Relaxed structures from a DFT study of Al on Se's site in free-standing monolayer 2H-WSe2

They can include metastable forms and reference structures, such as a clean host or a free molecule. Learned potentials proposed many of the starting structures, and made any amorphous part.

A slab (AlSe71W36, charge +1), relaxed in HSE06:
108
Lattice="19.7233 0 0 -9.8616 17.0809 0 0 0 19" pbc="T T F"
Se -0.022 1.876 7.847
Se -1.665 4.83 7.765
Se -3.301 7.624 7.845
Se -6.555 13.26 7.85
Se -8.158 16.074 7.785
Se 8.209 16.102 7.845
Se 3.242 1.915 7.893
Se 6.555 1.906 7.906
Se 9.857 1.905 7.914
Se 13.159 1.91 7.907
Se 16.435 1.905 7.86
Se 1.645 4.721 7.86
Se 4.91 4.729 7.916
Se 8.199 4.736 7.912
Se 11.49 4.736 7.898
Se 14.775 4.742 7.877
Se 0.01 7.618 7.858
Se 3.288 7.575 7.893
Se 6.561 7.572 7.903
Se 9.844 7.574 7.893
Se 13.134 7.585 7.87
Se -4.928 10.441 7.857
Se 4.931 10.427 7.898
Se 8.205 10.417 7.885
Se 11.498 10.419 7.866
Se -1.633 10.461 7.857
Se 1.658 10.452 7.879
Se -3.271 13.295 7.864
Se 0.018 13.303 7.885
Se 3.302 13.296 7.896
Se 6.577 13.273 7.889
Se 9.857 13.257 7.863
Se -4.916 16.138 7.875
Se -1.632 16.147 7.894
Se 1.66 16.148 7.904
Se 4.955 16.147 7.914
W -1.645 3.004 9.441
W 16.494 0.014 9.549
W 1.534 2.851 9.518
W -3.287 5.723 9.504
W -0.033 5.686 9.495
W 13.141 5.698 9.544
W 1.647 8.55 9.537
W 11.499 8.532 9.539
W 14.785 8.547 9.521
W -1.652 8.56 9.512
W -3.282 11.394 9.522
W 0.006 11.395 9.535
W 9.861 11.366 9.534
W 13.149 11.375 9.521
W -8.202 14.209 9.504
W -4.925 14.225 9.522
W -1.638 14.24 9.543
W 8.232 14.224 9.533
W -9.78 16.968 9.46
W -6.611 17.048 9.515
W 6.574 0.003 9.554
W 9.87 0.004 9.567
W 13.169 0.015 9.569
W 4.896 2.83 9.571
W 8.201 2.843 9.576
W 11.512 2.85 9.572
W 14.82 2.858 9.55
W 3.25 5.677 9.563
W 6.555 5.683 9.575
W 9.851 5.686 9.565
W 4.922 8.527 9.562
W 8.207 8.528 9.558
W 3.293 11.393 9.554
W 6.577 11.379 9.555
W 1.659 14.245 9.558
W 4.951 14.237 9.56
Al -0.407 1.645 11.136
Se 3.181 1.866 11.179
Se 6.548 1.886 11.232
Se 9.861 1.899 11.232
Se 13.179 1.913 11.227
Se 16.527 1.929 11.221
Se 1.556 4.724 11.197
Se 4.897 4.731 11.231
Se 8.206 4.741 11.235
Se -1.649 4.807 11.184
Se 11.509 4.753 11.224
Se 14.806 4.771 11.191
Se -3.29 7.612 11.176
Se -0.014 7.593 11.167
Se 3.263 7.585 11.217
Se 6.563 7.586 11.229
Se 9.86 7.59 11.216
Se 13.152 7.6 11.198
Se -4.928 10.441 11.183
Se -1.645 10.444 11.187
Se 1.64 10.443 11.205
Se 4.929 10.434 11.218
Se 8.223 10.43 11.212
Se 11.511 10.432 11.195
Se -6.567 13.269 11.179
Se -3.288 13.284 11.193
Se 0.003 13.287 11.205
Se 3.3 13.291 11.22
Se 6.596 13.283 11.214
Se 9.882 13.266 11.183
Se -8.193 16.081 11.193
Se -4.948 16.123 11.186
Se -1.645 16.128 11.217
Se 1.659 16.138 11.227
Se 4.971 16.147 11.211
Se 8.267 16.126 11.219

A slab (AlSe71W36, charge +1), relaxed in HSE06:
108
Lattice="19.7233 0 0 -9.8616 17.0809 0 0 0 19" pbc="T T F"
Se 0.007 1.895 7.838
Se 3.306 1.9 7.835
Se 16.399 1.884 7.8
Se -1.649 4.78 7.804
Se 1.66 4.763 7.824
Se -8.213 16.117 7.838
Se 8.211 16.109 7.824
Se 6.58 1.9 7.868
Se 9.86 1.899 7.872
Se 13.139 1.899 7.861
Se 4.939 4.747 7.869
Se 8.222 4.745 7.871
Se 11.503 4.746 7.869
Se 14.788 4.747 7.865
Se -3.293 7.598 7.863
Se 0.003 7.598 7.866
Se 3.296 7.595 7.866
Se 6.579 7.592 7.871
Se 9.864 7.591 7.874
Se 13.148 7.593 7.87
Se -4.932 10.439 7.874
Se -1.645 10.441 7.867
Se 1.646 10.441 7.866
Se 4.934 10.437 7.872
Se 8.221 10.435 7.872
Se 11.507 10.436 7.873
Se -6.575 13.28 7.87
Se -3.289 13.285 7.869
Se -0.002 13.285 7.87
Se 3.286 13.281 7.865
Se 6.576 13.276 7.866
Se 9.864 13.278 7.871
Se -4.934 16.133 7.874
Se -1.645 16.132 7.869
Se 1.639 16.131 7.865
Se 4.926 16.125 7.864
W 18.037 2.866 9.424
W 3.265 0.015 9.52
W 6.576 0.004 9.531
W 9.861 -0.002 9.532
W 13.145 0.003 9.524
W 16.46 0.001 9.501
W 4.93 2.846 9.526
W 8.218 2.849 9.535
W 11.508 2.848 9.532
W 14.796 2.837 9.515
W 1.665 2.868 9.479
W -3.277 5.693 9.516
W 0.013 5.671 9.503
W 3.287 5.694 9.524
W 6.58 5.695 9.534
W 9.864 5.693 9.535
W 13.147 5.694 9.53
W -4.93 8.537 9.534
W -1.648 8.54 9.526
W 1.651 8.542 9.527
W 4.934 8.538 9.534
W 8.22 8.54 9.536
W 11.507 8.54 9.536
W -6.576 11.387 9.537
W -3.286 11.388 9.533
W 0.001 11.385 9.53
W 3.287 11.387 9.531
W 6.578 11.386 9.534
W 9.863 11.383 9.535
W -8.218 14.237 9.528
W -4.934 14.231 9.532
W -1.646 14.235 9.532
W 1.646 14.234 9.529
W 4.932 14.227 9.526
W 8.217 14.235 9.525
W 9.849 17.058 9.481
Al -0.043 1.934 11.151
Se 3.27 1.898 11.184
Se 6.572 1.899 11.195
Se 9.864 1.897 11.194
Se 13.157 1.897 11.188
Se 16.464 1.886 11.166
Se -1.618 4.721 11.166
Se 1.635 4.742 11.186
Se 4.933 4.746 11.189
Se 8.22 4.745 11.198
Se 11.509 4.743 11.196
Se 14.799 4.74 11.178
Se -3.282 7.583 11.19
Se 0.002 7.578 11.172
Se 3.287 7.59 11.192
Se 6.576 7.591 11.198
Se 9.864 7.59 11.199
Se 13.151 7.588 11.197
Se -4.929 10.437 11.196
Se -1.642 10.435 11.193
Se 1.644 10.436 11.193
Se 4.931 10.438 11.194
Se 8.219 10.437 11.199
Se 11.506 10.437 11.2
Se -6.577 13.288 11.196
Se -3.288 13.287 11.196
Se 0.001 13.285 11.191
Se 3.288 13.286 11.193
Se 6.575 13.287 11.192
Se 9.861 13.284 11.191
Se -4.943 16.14 11.183
Se -1.645 16.132 11.195
Se 1.647 16.132 11.192
Se 4.943 16.137 11.171
Se 8.214 16.144 11.186
Se -8.229 16.151 11.183

A slab (AlSe71W36, net moment 3 μB), relaxed in HSE06:
108
Lattice="19.7233 0 0 -9.8616 17.0809 0 0 0 19" pbc="T T F"
Se 0.001 1.898 7.678
Se 3.303 1.896 7.722
Se 16.421 1.896 7.72
Se -1.65 4.759 7.72
Se 1.65 4.759 7.721
Se -8.208 16.119 7.722
Se 8.21 16.119 7.721
Se 6.577 1.9 7.775
Se 9.861 1.9 7.784
Se 13.145 1.9 7.772
Se 4.934 4.746 7.773
Se 8.219 4.745 7.784
Se 11.504 4.745 7.783
Se 14.789 4.747 7.771
Se -3.291 7.593 7.772
Se 0 7.596 7.767
Se 3.291 7.593 7.773
Se 6.576 7.592 7.784
Se 9.862 7.591 7.788
Se 13.147 7.592 7.783
Se -4.932 10.438 7.783
Se -1.645 10.44 7.777
Se 1.645 10.44 7.777
Se 4.933 10.437 7.783
Se 8.218 10.436 7.784
Se 11.505 10.437 7.784
Se -6.574 13.281 7.774
Se -3.286 13.283 7.777
Se 0 13.285 7.78
Se 3.286 13.283 7.776
Se 6.575 13.281 7.773
Se 9.862 13.281 7.772
Se -4.927 16.13 7.769
Se -1.642 16.132 7.778
Se 1.641 16.132 7.776
Se 4.927 16.129 7.766
W 0 0.022 9.345
W -1.624 2.836 9.344
W 1.625 2.836 9.345
W 3.268 0.012 9.403
W 6.572 0.002 9.434
W 9.862 -0.001 9.441
W 13.151 0.002 9.431
W 16.456 0.011 9.401
W 4.917 2.843 9.423
W 8.214 2.847 9.444
W 11.509 2.846 9.442
W 14.806 2.843 9.42
W -3.277 5.684 9.421
W 0 5.671 9.402
W 3.277 5.684 9.422
W 6.572 5.692 9.442
W 9.862 5.692 9.448
W 13.151 5.692 9.441
W -4.929 8.537 9.442
W -1.645 8.537 9.432
W 1.645 8.537 9.433
W 4.929 8.537 9.443
W 8.217 8.541 9.448
W 11.506 8.541 9.448
W -6.576 11.39 9.443
W -3.287 11.387 9.441
W 0 11.385 9.439
W 3.287 11.387 9.441
W 6.576 11.39 9.443
W 9.862 11.389 9.442
W -8.221 14.248 9.423
W -4.934 14.235 9.434
W -1.645 14.235 9.44
W 1.646 14.235 9.439
W 4.934 14.235 9.432
W 8.222 14.248 9.422
Se 3.23 1.897 11.066
Se 6.556 1.898 11.096
Se 9.862 1.897 11.103
Se 13.168 1.898 11.093
Se 16.493 1.897 11.063
Se -1.614 4.696 11.064
Se 1.613 4.696 11.065
Se 4.916 4.737 11.09
Se 8.214 4.742 11.107
Se 11.51 4.742 11.106
Se 14.807 4.736 11.088
Se -3.278 7.575 11.094
Se 0 7.566 11.078
Se 3.278 7.576 11.095
Se 6.57 7.589 11.107
Se 9.862 7.591 11.109
Se 13.153 7.588 11.106
Se -4.93 10.438 11.103
Se -1.642 10.432 11.099
Se 1.643 10.432 11.099
Se 4.93 10.439 11.103
Se 8.219 10.443 11.106
Se 11.505 10.443 11.106
Se -6.584 13.301 11.095
Se -3.292 13.289 11.1
Se 0.001 13.285 11.1
Se 3.293 13.289 11.099
Se 6.584 13.301 11.094
Se 9.862 13.302 11.089
Se -4.952 16.144 11.08
Se -1.649 16.134 11.1
Se 1.65 16.134 11.099
Se 4.953 16.145 11.077
Se -8.246 16.182 11.065
Se 8.245 16.182 11.064
Al 0.001 1.898 11.322

A slab (AlSe71W36, net moment 1 μB), relaxed in HSE06:
108
Lattice="19.7233 0 0 -9.8616 17.0809 0 0 0 19" pbc="T T F"
Se 3.295 1.895 7.846
Se 16.429 1.891 7.841
Se -1.649 4.79 7.806
Se 1.653 4.799 7.801
Se -8.186 16.095 7.822
Se 8.177 16.088 7.812
Se 0.003 1.885 7.904
Se 6.575 1.9 7.872
Se 9.862 1.9 7.88
Se 13.149 1.899 7.871
Se 4.933 4.743 7.869
Se 8.22 4.74 7.874
Se 11.508 4.74 7.875
Se 14.795 4.74 7.872
Se -3.293 7.602 7.857
Se 0 7.616 7.852
Se 3.295 7.607 7.853
Se 6.577 7.587 7.864
Se 9.864 7.582 7.87
Se 13.15 7.585 7.867
Se -4.929 10.437 7.865
Se 4.928 10.437 7.861
Se 8.217 10.426 7.86
Se 11.509 10.426 7.862
Se -1.646 10.452 7.858
Se 1.643 10.452 7.856
Se -6.565 13.27 7.858
Se -3.286 13.29 7.866
Se -0.002 13.295 7.868
Se 3.282 13.289 7.862
Se 6.562 13.267 7.854
Se 9.862 13.265 7.856
Se -4.932 16.135 7.874
Se -1.645 16.138 7.874
Se 1.641 16.138 7.872
Se 4.925 16.132 7.869
W 6.573 0.005 9.535
W 9.861 0 9.538
W 13.147 0.004 9.533
W 4.926 2.842 9.527
W 8.214 2.846 9.54
W 11.511 2.845 9.54
W 14.801 2.837 9.527
W -1.667 2.926 9.468
W 1.672 2.945 9.473
W -3.272 5.705 9.516
W 0.007 5.699 9.495
W 3.278 5.71 9.513
W 6.575 5.695 9.53
W 9.863 5.688 9.536
W 13.152 5.692 9.532
W -4.93 8.54 9.527
W 4.933 8.542 9.523
W 8.218 8.534 9.527
W 11.508 8.534 9.529
W -1.649 8.554 9.516
W 1.65 8.555 9.514
W -3.287 11.392 9.526
W -0.001 11.393 9.523
W 3.285 11.392 9.523
W 6.573 11.379 9.522
W 9.862 11.371 9.52
W 13.15 11.38 9.526
W -8.21 14.217 9.511
W -4.933 14.229 9.527
W -1.647 14.238 9.532
W 1.644 14.238 9.53
W 4.929 14.226 9.522
W 8.206 14.215 9.508
W 9.846 16.954 9.476
W -6.598 17.073 9.519
W 6.596 17.063 9.513
Al 0.028 1.803 11.032
Se 3.244 1.906 11.174
Se 6.562 1.9 11.199
Se 9.862 1.898 11.199
Se 13.162 1.897 11.198
Se 16.485 1.894 11.169
Se 4.92 4.749 11.18
Se 8.215 4.746 11.197
Se 11.511 4.744 11.198
Se 14.808 4.744 11.182
Se -1.614 4.761 11.18
Se 1.627 4.775 11.185
Se -3.281 7.596 11.184
Se 0.002 7.598 11.163
Se 3.285 7.6 11.18
Se 6.572 7.592 11.19
Se 9.862 7.589 11.192
Se 13.153 7.59 11.192
Se -4.929 10.437 11.188
Se -1.643 10.443 11.185
Se 1.643 10.443 11.184
Se 4.929 10.438 11.184
Se 8.217 10.432 11.186
Se 11.505 10.432 11.188
Se -6.576 13.278 11.186
Se -3.29 13.287 11.192
Se -0.001 13.287 11.189
Se 3.288 13.285 11.189
Se 6.572 13.275 11.182
Se 9.859 13.272 11.171
Se -8.225 16.11 11.187
Se -4.945 16.134 11.182
Se -1.648 16.133 11.198
Se 1.646 16.132 11.196
Se 4.941 16.13 11.177
Se 8.211 16.102 11.188

A slab (AlSe71W36, net moment 1 μB), relaxed in HSE06:
108
Lattice="19.7233 0 0 -9.8616 17.0809 0 0 0 19" pbc="T T F"
Se 0.009 1.903 7.697
Se 3.308 1.897 7.731
Se 16.42 1.894 7.732
Se -1.649 4.757 7.74
Se 1.653 4.763 7.731
Se -8.21 16.122 7.741
Se 8.206 16.12 7.732
Se 6.582 1.899 7.784
Se 9.863 1.899 7.794
Se 13.146 1.901 7.784
Se 4.937 4.748 7.781
Se 8.222 4.746 7.794
Se 11.506 4.746 7.795
Se 14.791 4.747 7.785
Se -3.29 7.592 7.789
Se 0 7.594 7.783
Se 3.292 7.597 7.784
Se 6.578 7.594 7.794
Se 9.864 7.593 7.8
Se 13.149 7.593 7.798
Se -4.932 10.437 7.799
Se -1.646 10.439 7.792
Se 1.643 10.439 7.79
Se 4.933 10.439 7.794
Se 8.22 10.438 7.795
Se 11.506 10.438 7.798
Se -6.575 13.282 7.789
Se -3.288 13.283 7.792
Se -0.002 13.284 7.793
Se 3.284 13.281 7.787
Se 6.575 13.281 7.784
Se 9.863 13.283 7.786
Se -4.928 16.13 7.784
Se -1.643 16.131 7.79
Se 1.639 16.131 7.787
Se 4.921 16.126 7.773
W -0.012 0.026 9.36
W 3.265 0.013 9.418
W 6.573 0.004 9.446
W 13.149 0.001 9.442
W 16.447 0.006 9.41
W -1.626 2.824 9.36
W 1.645 2.848 9.359
W 4.923 2.844 9.432
W 14.806 2.841 9.434
W -3.277 5.683 9.437
W 0 5.668 9.418
W 3.281 5.689 9.432
W -1.644 8.537 9.448
W 1.646 8.537 9.446
W -8.222 14.248 9.438
W -4.934 14.235 9.449
W 4.932 14.234 9.442
W 8.22 14.249 9.434
W 9.861 -0.001 9.453
W 8.217 2.847 9.454
W 11.51 2.847 9.454
W 6.575 5.694 9.451
W 9.863 5.693 9.459
W 13.152 5.692 9.455
W -4.928 8.537 9.458
W 4.931 8.539 9.454
W 8.219 8.542 9.459
W 11.507 8.542 9.461
W -6.576 11.392 9.459
W -3.287 11.387 9.457
W -0.001 11.385 9.453
W 3.286 11.387 9.453
W 6.577 11.391 9.454
W 9.862 11.39 9.455
W -1.646 14.235 9.453
W 1.644 14.234 9.451
Se 3.241 1.902 11.079
Se 6.56 1.9 11.107
Se 9.863 1.897 11.114
Se 13.167 1.896 11.105
Se 16.489 1.886 11.078
Se -1.614 4.691 11.078
Se 1.624 4.703 11.079
Se 4.92 4.739 11.098
Se 8.215 4.743 11.117
Se 11.51 4.742 11.118
Se 14.807 4.734 11.103
Se -3.277 7.574 11.11
Se 0.002 7.566 11.093
Se 3.282 7.578 11.106
Se 6.572 7.589 11.117
Se 9.862 7.592 11.121
Se 13.153 7.588 11.12
Se -4.93 10.438 11.118
Se -1.642 10.432 11.115
Se 1.643 10.432 11.112
Se 4.931 10.439 11.114
Se 8.218 10.444 11.118
Se 11.504 10.444 11.12
Se -6.584 13.302 11.11
Se -3.292 13.29 11.115
Se 0 13.285 11.113
Se 3.291 13.288 11.11
Se 6.582 13.301 11.105
Se 9.86 13.303 11.103
Se -4.952 16.146 11.093
Se -1.649 16.135 11.113
Se 1.649 16.134 11.11
Se 4.947 16.141 11.089
Se -8.249 16.185 11.079
Se 8.234 16.184 11.078
Al -0.042 1.874 11.303

A slab (AlSe71W36, charge -1), relaxed in r2SCAN+rVV10:
108
Lattice="19.7951 0 0 -9.8975 17.143 0 0 0 19" pbc="T T F"
Se 3.344 1.885 7.815
Se 6.614 1.901 7.85
Se 13.181 1.901 7.847
Se 16.451 1.885 7.812
Se -1.654 4.81 7.811
Se 1.654 4.809 7.813
Se -3.304 7.634 7.847
Se 3.305 7.634 7.846
Se -6.587 13.322 7.85
Se 6.589 13.322 7.847
Se -8.208 16.162 7.816
Se 8.209 16.163 7.814
Se 9.897 1.902 7.859
Se 4.952 4.762 7.856
Se 8.25 4.761 7.856
Se 11.545 4.761 7.856
Se 14.844 4.763 7.855
Se 0 7.635 7.85
Se 6.6 7.62 7.855
Se 9.898 7.618 7.859
Se 13.196 7.621 7.855
Se -4.947 10.477 7.859
Se -1.649 10.483 7.853
Se 1.65 10.483 7.852
Se 4.948 10.477 7.857
Se 8.248 10.475 7.855
Se 11.549 10.475 7.856
Se -3.293 13.331 7.854
Se 0 13.334 7.857
Se 3.294 13.331 7.852
Se 9.899 13.331 7.855
Se -4.936 16.183 7.855
Se -1.645 16.187 7.855
Se 1.644 16.187 7.853
Se 4.936 16.183 7.852
Se 0.001 1.904 7.951
W 6.61 -0.001 9.519
W 13.185 -0.001 9.516
W 4.963 2.841 9.509
W 14.833 2.841 9.505
W 1.761 2.921 9.477
W 8.25 2.856 9.523
W 11.546 2.856 9.521
W 18.036 2.921 9.474
W -3.292 5.734 9.505
W -0.001 5.723 9.502
W 3.293 5.734 9.506
W 6.603 5.716 9.518
W 9.898 5.712 9.522
W 13.193 5.717 9.517
W -4.948 8.573 9.52
W -1.654 8.582 9.515
W 1.655 8.582 9.515
W 4.949 8.573 9.52
W 8.247 8.572 9.521
W 11.549 8.572 9.522
W -6.596 11.427 9.522
W -3.295 11.431 9.522
W 0.001 11.429 9.52
W 3.296 11.431 9.52
W 6.597 11.427 9.52
W 9.898 11.424 9.518
W -8.226 14.282 9.508
W -4.942 14.275 9.519
W -1.648 14.285 9.522
W 1.649 14.285 9.521
W 4.943 14.276 9.516
W 8.229 14.281 9.506
W 9.898 17.015 9.478
W -6.591 17.139 9.506
W 0 17.138 9.522
W 6.591 17.14 9.502
Al -0.001 1.905 10.934
Se 3.301 1.899 11.182
Se 6.601 1.902 11.186
Se 9.899 1.903 11.186
Se 13.196 1.901 11.184
Se 16.495 1.899 11.178
Se -1.644 4.766 11.178
Se 1.645 4.769 11.178
Se 4.944 4.76 11.168
Se 8.247 4.762 11.186
Se 11.549 4.761 11.185
Se 14.852 4.759 11.166
Se -3.297 7.622 11.183
Se 0 7.623 11.17
Se 3.298 7.623 11.183
Se 6.598 7.618 11.185
Se 9.898 7.619 11.184
Se 13.198 7.618 11.185
Se -4.946 10.476 11.185
Se -1.647 10.478 11.186
Se 1.649 10.478 11.186
Se 4.947 10.477 11.184
Se 8.248 10.477 11.185
Se 11.547 10.477 11.186
Se -6.594 13.332 11.186
Se -3.296 13.332 11.188
Se 0.001 13.332 11.185
Se 3.298 13.333 11.186
Se 6.595 13.332 11.183
Se 9.898 13.338 11.168
Se -8.242 16.193 11.181
Se -4.946 16.189 11.174
Se -1.648 16.188 11.188
Se 1.649 16.188 11.187
Se 4.946 16.189 11.17
Se 8.241 16.191 11.178

A slab (AlSe71W36, charge -1, net moment 2 μB), relaxed in r2SCAN+rVV10:
108
Lattice="19.7951 0 0 -9.8975 17.143 0 0 0 19" pbc="T T F"
Se 0.001 1.891 7.739
Se 1.651 4.794 7.75
Se 3.289 1.9 7.78
Se 6.592 1.905 7.814
Se 9.898 1.906 7.825
Se 13.204 1.905 7.814
Se 16.508 1.9 7.78
Se -1.649 4.792 7.751
Se 4.945 4.757 7.808
Se 8.247 4.756 7.823
Se 11.55 4.756 7.823
Se 14.852 4.757 7.809
Se -3.3 7.626 7.802
Se 0 7.644 7.788
Se 3.302 7.627 7.802
Se 6.597 7.613 7.815
Se 9.898 7.61 7.821
Se 13.2 7.613 7.816
Se -4.947 10.475 7.812
Se -1.65 10.488 7.805
Se 1.651 10.488 7.805
Se 4.947 10.475 7.811
Se 8.246 10.466 7.811
Se 11.551 10.466 7.811
Se -6.591 13.323 7.801
Se -3.296 13.337 7.81
Se 0 13.342 7.813
Se 3.296 13.336 7.809
Se 6.591 13.322 7.8
Se 9.898 13.318 7.793
Se -8.223 16.164 7.753
Se -4.946 16.191 7.803
Se -1.649 16.195 7.817
Se 1.649 16.195 7.817
Se 4.946 16.19 7.802
Se 8.222 16.163 7.751
W -1.59 2.892 9.401
W 1.593 2.898 9.4
W 0.002 5.723 9.433
W -8.247 14.283 9.447
W 8.248 14.283 9.447
W -6.623 17.13 9.446
W 6.623 17.129 9.445
W 9.895 17.11 9.388
W 6.593 0.001 9.476
W 9.898 -0.001 9.485
W 13.203 0 9.476
W 14.87 2.85 9.464
W 4.927 2.85 9.463
W 8.24 2.852 9.486
W 11.556 2.852 9.486
W -3.281 5.714 9.457
W 3.283 5.715 9.456
W 6.591 5.71 9.479
W 9.898 5.708 9.487
W 13.206 5.71 9.48
W -4.944 8.57 9.476
W -1.649 8.581 9.463
W 1.65 8.581 9.463
W 4.946 8.57 9.475
W 8.246 8.566 9.48
W 11.551 8.566 9.481
W -6.597 11.426 9.474
W -3.298 11.433 9.475
W 0 11.434 9.473
W 3.299 11.433 9.474
W 6.597 11.426 9.473
W 9.898 11.421 9.469
W -4.949 14.286 9.469
W -1.651 14.289 9.479
W 1.651 14.289 9.478
W 4.95 14.285 9.468
Se 3.21 1.909 11.098
Se 6.57 1.904 11.141
Se 9.898 1.904 11.149
Se 13.226 1.903 11.141
Se 16.586 1.906 11.098
Se -1.605 4.741 11.112
Se 1.609 4.744 11.113
Se 4.923 4.753 11.128
Se 8.24 4.758 11.148
Se 11.557 4.758 11.148
Se 14.874 4.752 11.129
Se -3.286 7.611 11.13
Se 0.001 7.615 11.116
Se 3.288 7.612 11.129
Se 6.591 7.615 11.143
Se 9.898 7.616 11.146
Se 13.205 7.615 11.143
Se -4.946 10.477 11.139
Se -1.648 10.477 11.136
Se 1.649 10.477 11.136
Se 4.947 10.477 11.138
Se 8.248 10.477 11.138
Se 11.548 10.477 11.139
Se -6.607 13.342 11.129
Se -3.304 13.338 11.14
Se 0.001 13.336 11.142
Se 3.305 13.337 11.139
Se 6.607 13.342 11.128
Se 9.897 13.339 11.117
Se -8.28 16.211 11.108
Se -4.973 16.198 11.125
Se -1.656 16.193 11.145
Se 1.657 16.192 11.145
Se 4.973 16.197 11.124
Se 8.278 16.209 11.109
Al 0.006 1.819 11.261

A slab (AlSe71W36, charge -1, net moment 2 μB), relaxed in HSE06:
108
Lattice="19.7233 0 0 -9.8616 17.0809 0 0 0 19" pbc="T T F"
Se 0.001 1.885 7.741
Se 1.646 4.779 7.749
Se 3.279 1.894 7.78
Se 6.568 1.899 7.816
Se 9.862 1.9 7.826
Se 13.155 1.899 7.815
Se 16.445 1.893 7.779
Se 4.928 4.741 7.81
Se 8.217 4.739 7.824
Se 11.508 4.739 7.824
Se 14.797 4.74 7.811
Se -1.644 4.777 7.751
Se -3.289 7.599 7.803
Se 0 7.618 7.789
Se 3.29 7.6 7.803
Se 6.573 7.586 7.817
Se 9.862 7.583 7.822
Se 13.151 7.586 7.817
Se -4.929 10.437 7.813
Se 4.929 10.437 7.812
Se 8.216 10.428 7.812
Se 11.508 10.428 7.812
Se -1.645 10.451 7.806
Se 1.644 10.451 7.806
Se -6.567 13.274 7.802
Se -3.285 13.289 7.811
Se 0 13.294 7.815
Se 3.284 13.289 7.81
Se 6.567 13.274 7.801
Se 9.862 13.269 7.795
Se -8.192 16.103 7.754
Se -4.929 16.133 7.806
Se -1.643 16.137 7.819
Se 1.643 16.137 7.818
Se 4.928 16.132 7.805
Se 8.191 16.102 7.752
W -1.591 2.885 9.394
W 1.592 2.89 9.394
W 0.002 5.704 9.43
W -8.217 14.23 9.446
W 8.217 14.23 9.445
W 9.858 17.043 9.384
W -6.601 17.07 9.444
W 6.6 17.068 9.443
W 6.569 0.002 9.474
W 9.862 0 9.483
W 13.154 0.001 9.474
W 4.909 2.841 9.462
W 8.21 2.843 9.484
W 11.514 2.843 9.484
W 14.815 2.84 9.462
W -3.269 5.694 9.454
W 3.271 5.695 9.454
W 6.567 5.69 9.477
W 9.862 5.687 9.484
W 13.157 5.689 9.477
W -4.927 8.539 9.473
W 4.928 8.54 9.473
W 8.216 8.535 9.478
W 11.508 8.535 9.478
W -1.643 8.55 9.46
W 1.644 8.55 9.46
W -6.573 11.385 9.471
W -3.286 11.392 9.472
W 0 11.393 9.471
W 3.286 11.392 9.472
W 6.573 11.384 9.471
W 9.862 11.379 9.467
W -4.932 14.234 9.467
W -1.645 14.238 9.477
W 1.645 14.238 9.476
W 4.932 14.233 9.466
Se 3.199 1.904 11.093
Se 6.546 1.898 11.136
Se 9.862 1.898 11.143
Se 13.178 1.897 11.135
Se 16.524 1.901 11.092
Se -1.599 4.725 11.105
Se 1.602 4.728 11.106
Se 4.905 4.737 11.123
Se 8.21 4.742 11.142
Se 11.515 4.741 11.142
Se 14.819 4.736 11.123
Se -3.274 7.584 11.124
Se 0 7.588 11.109
Se 3.275 7.585 11.124
Se 6.567 7.588 11.137
Se 9.862 7.589 11.14
Se 13.157 7.587 11.138
Se -4.929 10.439 11.133
Se -1.642 10.44 11.13
Se 1.643 10.44 11.13
Se 4.929 10.439 11.133
Se 8.218 10.438 11.133
Se 11.506 10.438 11.133
Se -6.584 13.293 11.124
Se -3.293 13.29 11.134
Se 0 13.288 11.135
Se 3.293 13.29 11.133
Se 6.583 13.293 11.123
Se 9.861 13.289 11.111
Se -8.251 16.15 11.103
Se -4.956 16.14 11.119
Se -1.651 16.135 11.139
Se 1.651 16.134 11.139
Se 4.955 16.139 11.118
Se 8.248 16.148 11.104
Al 0.006 1.81 11.259
